Relaxed crystal structures

HoHfB4 (P6/mmm), relaxed in r2SCAN:
{"group": "P6/mmm", "cell": {"a": 3.191, "c": 7.343}, "sites": [["Ho", "1a", 0, 0, 0], ["Hf", "1b", 0, 0, 0.5], ["B", "4h", "1/3", "2/3", 0.2664]]}

LiHfAu4 (C2/m), relaxed in r2SCAN:
{"group": "C2/m", "cell": {"a": 9.382, "b": 3.495, "c": 6.811, "beta": 110.64}, "sites": [["Li", "2a", 0, 0, 0], ["Hf", "2c", 0, 0, 0.5], ["Au", "4i", 0.3363, 0, 0.6776], ["Au", "4i", 0.3431, 0, 0.1623]]}
